Relaxed structures: Nb2C

The amount of La in Nb2C was varied, by putting it in place of one Nb atom in cells of 27 and 9 atoms. In each cell the atoms and the lattice relaxed.

La substituting for Nb in Nb2C (P-31m), 5.56% La, relaxed in r2SCAN:
27
Lattice="5.583 0 5.0839 -2.6706 4.7509 4.9518 -2.6706 -4.7509 4.9518" pbc="T T T"
Nb -1.831 -3.135 3.645
Nb -1.831 3.135 3.645
Nb -1.758 0 3.715
Nb 0.971 -1.648 3.804
Nb 3.609 0 3.815
Nb 0.971 1.648 3.804
C 0.097 0 4.997
C 5.405 0 4.956
Nb -0.805 -1.539 6.276
Nb 1.957 0 6.286
Nb -0.805 1.539 6.276
C -2.663 -1.593 7.427
C -2.663 1.593 7.427
C 0.163 -3.038 7.6
C 2.887 -1.546 7.556
C 2.887 1.546 7.556
C 0.163 3.038 7.6
Nb -1.587 0 8.563
Nb 1.092 -1.565 8.82
Nb 1.092 1.565 8.82
C 0.092 0 10.061
La -3.371 0 10.972
Nb 2 -3.139 11.242
Nb 2 3.139 11.242
Nb -0.692 -1.66 11.278
Nb 2.04 0 11.262
Nb -0.692 1.66 11.278

La substituting for Nb in Nb2C (P-31m), 5.56% La, relaxed in PBEsol:
27
Lattice="5.5306 0 5.0448 -2.6516 4.7101 4.9205 -2.6516 -4.7101 4.9205" pbc="T T T"
Nb -1.816 -3.109 3.627
Nb -1.816 3.109 3.627
Nb -1.736 0 3.689
Nb 0.961 -1.63 3.767
Nb 3.577 0 3.771
Nb 0.961 1.63 3.767
C 5.348 0 4.921
C 0.098 0 4.958
Nb -0.8 -1.527 6.234
Nb 1.93 0 6.246
Nb -0.8 1.527 6.234
C -2.64 -1.576 7.385
C -2.64 1.576 7.385
C 0.152 -3.014 7.539
C 2.857 -1.534 7.502
C 2.857 1.534 7.502
C 0.152 3.014 7.539
Nb -1.603 0 8.54
Nb 1.075 -1.544 8.75
Nb 1.075 1.544 8.75
C 0.101 0 9.989
La -3.364 0 10.907
Nb 1.973 -3.112 11.169
Nb -0.697 -1.638 11.201
Nb 2.009 0 11.192
Nb -0.697 1.638 11.201
Nb 1.973 3.112 11.169

La substituting for Nb in Nb2C (P-31m), 5.56% La, relaxed in HSE06:
27
Lattice="5.5547 0 5.0568 -2.6578 4.7222 4.9263 -2.6578 -4.7222 4.9263" pbc="T T T"
Nb -1.822 -3.116 3.623
Nb -1.822 3.116 3.623
Nb -1.758 0 3.696
Nb 0.963 -1.639 3.785
Nb 3.584 0 3.805
Nb 0.963 1.639 3.785
C 5.387 0 4.928
C 0.093 0 4.973
Nb -0.805 -1.534 6.24
Nb -0.805 1.534 6.24
Nb 1.951 0 6.251
C -2.651 -1.581 7.386
C -2.651 1.581 7.386
C 2.87 -1.536 7.516
C 2.87 1.536 7.516
C 0.163 -3.023 7.562
C 0.163 3.023 7.562
Nb -1.572 0 8.506
Nb 1.087 -1.559 8.776
Nb 1.087 1.559 8.776
C 0.088 0 10.008
La -3.35 0 10.917
Nb 1.988 -3.123 11.186
Nb -0.69 -1.654 11.22
Nb 2.036 0 11.202
Nb -0.69 1.654 11.22
Nb 1.988 3.123 11.186

La substituting for Nb in Nb2C (P-31m), 16.7% La, relaxed in r2SCAN:
9
Lattice="0.2669 0 5.1797 5.4972 0 0.2956 2.7486 4.9167 0.1478" pbc="T T T"
La 1.935 0 1.291
Nb 1.948 3.208 1.429
Nb 4.697 1.708 1.577
C 2.952 1.751 2.855
C 5.7 3.166 3.002
Nb 3.946 0 3.893
Nb 3.84 3.229 4.107
Nb 6.588 1.688 4.254
C 5.461 0 5.412

La substituting for Nb in Nb2C (P-31m), 16.7% La, relaxed in PBEsol:
9
Lattice="0.2504 0 5.1164 5.5008 0 0.2742 2.7504 4.8274 0.1371" pbc="T T T"
La 1.963 0 1.231
Nb 1.947 3.176 1.424
Nb 4.698 1.652 1.562
C 2.93 1.721 2.804
C 5.68 3.106 2.941
Nb 3.898 0 3.863
Nb 3.823 3.186 4.038
Nb 6.573 1.642 4.175
C 5.495 0 5.327

La substituting for Nb in Nb2C (P-31m), 16.7% La, relaxed in HSE06:
9
Lattice="0.2684 0 5.1632 5.4451 0 0.2989 2.7226 4.9106 0.1495" pbc="T T T"
La 1.908 0 1.308
Nb 1.926 3.195 1.42
Nb 4.648 1.716 1.57
C 2.928 1.742 2.845
C 5.651 3.168 2.995
Nb 3.924 0 3.879
Nb 3.808 3.216 4.097
Nb 6.53 1.694 4.247
C 5.412 0 5.397

La substituting for Nb in Nb2C (P-31m), 16.7% La, relaxed in HISS:
9
Lattice="0.2623 0 5.1552 5.4244 0 0.2931 2.7122 4.9177 0.1465" pbc="T T T"
La 1.896 0 1.308
Nb 1.911 3.193 1.413
Nb 4.623 1.725 1.56
C 2.918 1.744 2.836
C 5.63 3.173 2.982
Nb 3.92 0 3.866
Nb 3.793 3.213 4.091
Nb 6.505 1.705 4.237
C 5.375 0 5.388
